Relaxed structures from a DFT study of Ru(EtCp)2 adsorbed on Ru(0001) precovered with 7.5 NH per nm²

They can include metastable forms and reference structures, such as a clean host or a free molecule. Learned potentials proposed many of the starting structures, and made any amorphous part.

A slab (C14H30N12Ru101), relaxed in rev-vdW-DF2 with the first 50 atoms held:
157
Lattice="13.5531 0 0 -6.7765 11.7373 0 0 0 27.5" pbc="T T F"
Ru 0 1.565 6
Ru 2.711 1.565 6
Ru 5.421 1.565 6
Ru 8.132 1.565 6
Ru 10.842 1.565 6
Ru -1.355 3.912 6
Ru 1.355 3.912 6
Ru 4.066 3.912 6
Ru 6.777 3.912 6
Ru 9.487 3.912 6
Ru -2.711 6.26 6
Ru 0 6.26 6
Ru 2.711 6.26 6
Ru 5.421 6.26 6
Ru 8.132 6.26 6
Ru -4.066 8.607 6
Ru -1.355 8.607 6
Ru 1.355 8.607 6
Ru 4.066 8.607 6
Ru 6.776 8.607 6
Ru -5.421 10.955 6
Ru -2.711 10.955 6
Ru 0 10.955 6
Ru 2.711 10.955 6
Ru 5.421 10.955 6
Ru 1.355 0.782 8.138
Ru 4.066 0.782 8.138
Ru 6.777 0.782 8.138
Ru 9.487 0.782 8.138
Ru 12.198 0.782 8.138
Ru 0 3.13 8.138
Ru 2.711 3.13 8.138
Ru 5.421 3.13 8.138
Ru 8.132 3.13 8.138
Ru 10.843 3.13 8.138
Ru -1.355 5.477 8.138
Ru 1.355 5.477 8.138
Ru 4.066 5.477 8.138
Ru 6.777 5.477 8.138
Ru 9.487 5.477 8.138
Ru -2.711 7.825 8.138
Ru 0 7.825 8.138
Ru 2.711 7.825 8.138
Ru 5.421 7.825 8.138
Ru 8.132 7.825 8.138
Ru -4.066 10.172 8.138
Ru -1.355 10.172 8.138
Ru 1.355 10.172 8.138
Ru 4.066 10.172 8.138
Ru 6.777 10.172 8.138
Ru 5.407 1.578 10.222
Ru 10.872 1.557 10.229
Ru 1.355 3.916 10.235
Ru 4.071 3.915 10.249
Ru 8.116 6.247 10.226
Ru 5.436 6.255 10.241
Ru -1.337 8.613 10.25
Ru 1.359 8.592 10.226
Ru 4.058 8.607 10.248
Ru -2.689 10.979 10.242
Ru 5.403 10.968 10.243
Ru -0.025 1.548 10.29
Ru 2.728 1.551 10.283
Ru 8.14 1.558 10.289
Ru -1.351 3.901 10.262
Ru 6.773 3.933 10.286
Ru 9.498 3.908 10.296
Ru -2.732 6.253 10.251
Ru 0.014 6.276 10.276
Ru 2.714 6.258 10.264
Ru -4.069 8.603 10.287
Ru 6.781 8.601 10.295
Ru -5.422 10.947 10.283
Ru -0.012 10.944 10.325
Ru 2.715 10.961 10.299
Ru 1.361 0.82 12.33
Ru 8.089 3.172 12.336
Ru -1.412 5.452 12.346
Ru -2.645 7.819 12.345
Ru 0.053 3.129 12.373
Ru 5.417 3.124 12.353
Ru 2.712 3.152 12.359
Ru 1.371 5.471 12.378
Ru 4.085 5.48 12.354
Ru 2.709 7.843 12.359
Ru 5.35 7.811 12.379
Ru 4.131 10.122 12.376
Ru 4.06 0.819 12.477
Ru 6.848 0.778 12.487
Ru 9.422 0.776 12.471
Ru 12.216 0.815 12.486
Ru 10.868 3.201 12.462
Ru 6.765 5.447 12.491
Ru 9.555 5.452 12.458
Ru 0.009 7.809 12.478
Ru 8.16 7.887 12.47
Ru -1.397 10.146 12.489
Ru 6.832 10.132 12.476
Ru -4.131 10.159 12.471
Ru 1.387 10.238 12.497
N 10.805 1.623 13.672
N 5.463 1.653 13.686
N 1.383 3.91 13.661
N 5.345 6.275 13.679
N 8.185 6.258 13.663
N -1.393 8.525 13.716
N 1.439 8.586 13.68
N 5.435 10.911 13.674
N -2.785 10.985 13.693
N 8.142 0.014 13.819
N -2.646 4.743 13.785
N -5.416 9.386 13.806
H 5.459 1.644 14.713
H 10.797 1.627 14.7
H 1.437 3.948 14.693
H 5.323 6.269 14.706
H 8.184 6.278 14.69
H -1.388 8.544 14.743
H 1.42 8.578 14.707
H 5.413 10.905 14.7
H -2.785 10.976 14.721
H 8.146 0.032 14.845
H -2.682 4.728 14.811
H -5.411 9.393 14.832
H -0.21 2.185 15.066
H 3.671 3.666 15.124
H 1.109 0.109 15.328
H 2.902 6.239 15.331
H 2.138 1.532 15.61
H -0.515 4.735 15.665
C 1.287 0.959 16.009
C 0.044 1.846 16.085
C 3.613 4.233 16.055
C 3.224 5.611 16.161
H 12.736 1.238 16.429
C -0.216 4.39 16.656
H 4.18 1.691 16.877
H 1.571 0.561 16.997
C 0.154 3.039 16.99
C 3.971 3.75 17.357
Ru 1.861 4.408 17.382
H 5.646 2.45 17.509
C 3.347 5.99 17.539
C 4.548 2.395 17.644
C -0.121 5.195 17.838
H -0.34 6.258 17.909
H 3.131 6.971 17.955
C 3.802 4.845 18.275
C 0.489 3.026 18.387
C 0.314 4.349 18.912
C 4.24 1.846 19.036
H 0.786 2.15 18.958
H 4.686 0.851 19.174
H 3.155 1.768 19.187
H 3.992 4.816 19.346
H 4.642 2.501 19.824
H 0.478 4.656 19.942

A slab (C14H30N12Ru101), relaxed in rev-vdW-DF2 with the first 50 atoms held:
157
Lattice="13.5531 0 0 -6.7765 11.7373 0 0 0 27.5" pbc="T T F"
Ru 0 1.565 6
Ru 2.711 1.565 6
Ru 5.421 1.565 6
Ru 8.132 1.565 6
Ru 10.842 1.565 6
Ru -1.355 3.912 6
Ru 1.355 3.912 6
Ru 4.066 3.912 6
Ru 6.777 3.912 6
Ru 9.487 3.912 6
Ru -2.711 6.26 6
Ru 0 6.26 6
Ru 2.711 6.26 6
Ru 5.421 6.26 6
Ru 8.132 6.26 6
Ru -4.066 8.607 6
Ru -1.355 8.607 6
Ru 1.355 8.607 6
Ru 4.066 8.607 6
Ru 6.776 8.607 6
Ru -5.421 10.955 6
Ru -2.711 10.955 6
Ru 0 10.955 6
Ru 2.711 10.955 6
Ru 5.421 10.955 6
Ru 1.355 0.782 8.138
Ru 4.066 0.782 8.138
Ru 6.777 0.782 8.138
Ru 9.487 0.782 8.138
Ru 12.198 0.782 8.138
Ru 0 3.13 8.138
Ru 2.711 3.13 8.138
Ru 5.421 3.13 8.138
Ru 8.132 3.13 8.138
Ru 10.843 3.13 8.138
Ru -1.355 5.477 8.138
Ru 1.355 5.477 8.138
Ru 4.066 5.477 8.138
Ru 6.777 5.477 8.138
Ru 9.487 5.477 8.138
Ru -2.711 7.825 8.138
Ru 0 7.825 8.138
Ru 2.711 7.825 8.138
Ru 5.421 7.825 8.138
Ru 8.132 7.825 8.138
Ru -4.066 10.172 8.138
Ru -1.355 10.172 8.138
Ru 1.355 10.172 8.138
Ru 4.066 10.172 8.138
Ru 6.777 10.172 8.138
Ru 2.735 1.586 10.221
Ru 10.823 1.572 10.23
Ru 1.369 3.896 10.226
Ru -2.705 6.258 10.242
Ru 4.082 8.613 10.236
Ru 6.779 8.586 10.224
Ru -2.724 10.981 10.231
Ru 2.733 10.967 10.241
Ru 0.001 1.563 10.284
Ru 5.413 1.551 10.296
Ru 8.141 1.555 10.276
Ru -1.35 3.908 10.252
Ru 4.063 3.908 10.257
Ru 6.785 3.911 10.257
Ru 9.504 3.908 10.278
Ru -0.004 6.248 10.261
Ru 2.717 6.251 10.266
Ru 5.42 6.273 10.284
Ru 8.14 6.268 10.296
Ru -4.066 8.602 10.258
Ru -1.364 8.604 10.281
Ru 1.363 8.605 10.299
Ru -5.404 10.948 10.311
Ru 5.399 10.937 10.32
Ru -0.001 10.962 10.271
Ru 6.794 0.855 12.335
Ru 5.461 3.119 12.346
Ru 8.135 3.14 12.319
Ru 0.024 3.188 12.346
Ru 6.814 5.451 12.347
Ru 2.672 3.154 12.352
Ru 4.087 5.415 12.353
Ru 9.454 5.438 12.394
Ru 1.378 5.501 12.35
Ru 5.406 7.822 12.434
Ru 8.116 7.823 12.445
Ru -4.018 10.16 12.444
Ru -1.294 10.152 12.447
Ru 12.261 0.739 12.476
Ru 1.288 0.772 12.467
Ru 4.076 0.803 12.455
Ru 9.457 0.795 12.469
Ru 10.846 3.119 12.473
Ru -1.358 5.472 12.456
Ru 2.698 7.725 12.48
Ru -2.708 7.778 12.458
Ru 0.067 7.856 12.536
Ru 4.004 10.132 12.472
Ru 1.277 10.196 12.479
Ru 6.78 10.247 12.486
N 10.842 1.552 13.676
N 2.67 1.655 13.655
N -1.257 3.897 13.679
N -2.747 6.204 13.681
N 4.036 8.525 13.698
N -4.059 8.594 13.673
N 6.761 8.6 13.667
N -2.637 10.975 13.674
N 2.636 10.967 13.695
N 0.01 0.012 13.817
N 1.374 6.905 13.768
N -0.026 9.422 13.797
H 4.298 5.311 14.346
C 5.27 4.73 14.387
H 10.868 1.531 14.702
H 2.611 1.603 14.682
H -1.295 3.886 14.706
H -2.737 6.204 14.708
H 4.053 8.53 14.727
H -4.067 8.583 14.701
H 6.747 8.645 14.695
H -2.649 10.938 14.701
H 2.643 10.962 14.723
H 0.013 0.023 14.844
H 4.499 2.626 14.798
C 5.327 3.328 14.821
C 6.538 5.335 14.823
H 6.785 6.393 14.784
H 1.368 6.925 14.793
H -0.033 9.448 14.824
H 7.253 1.138 14.911
C 6.608 3.075 15.438
C 7.345 4.303 15.421
H 2.335 4.115 15.486
C 7.083 1.717 15.849
H 8.368 4.44 15.761
H 0.747 4.699 15.989
H 9.19 2.174 16.091
H 6.273 1.196 16.388
C 1.734 4.39 16.366
H 2.495 6.414 16.526
Ru 5.532 4.575 16.623
C 8.367 1.725 16.67
H 8.665 0.702 16.945
H 1.589 3.492 16.987
C 2.389 5.519 17.164
H 8.249 2.307 17.598
C 3.74 5.195 17.733
H 4.761 7.197 17.704
H 1.722 5.816 17.995
C 4.798 6.14 17.962
H 3.638 2.992 18.201
C 4.2 3.922 18.22
C 5.899 5.463 18.58
C 5.528 4.085 18.738
H 6.842 5.912 18.884
H 6.14 3.304 19.183
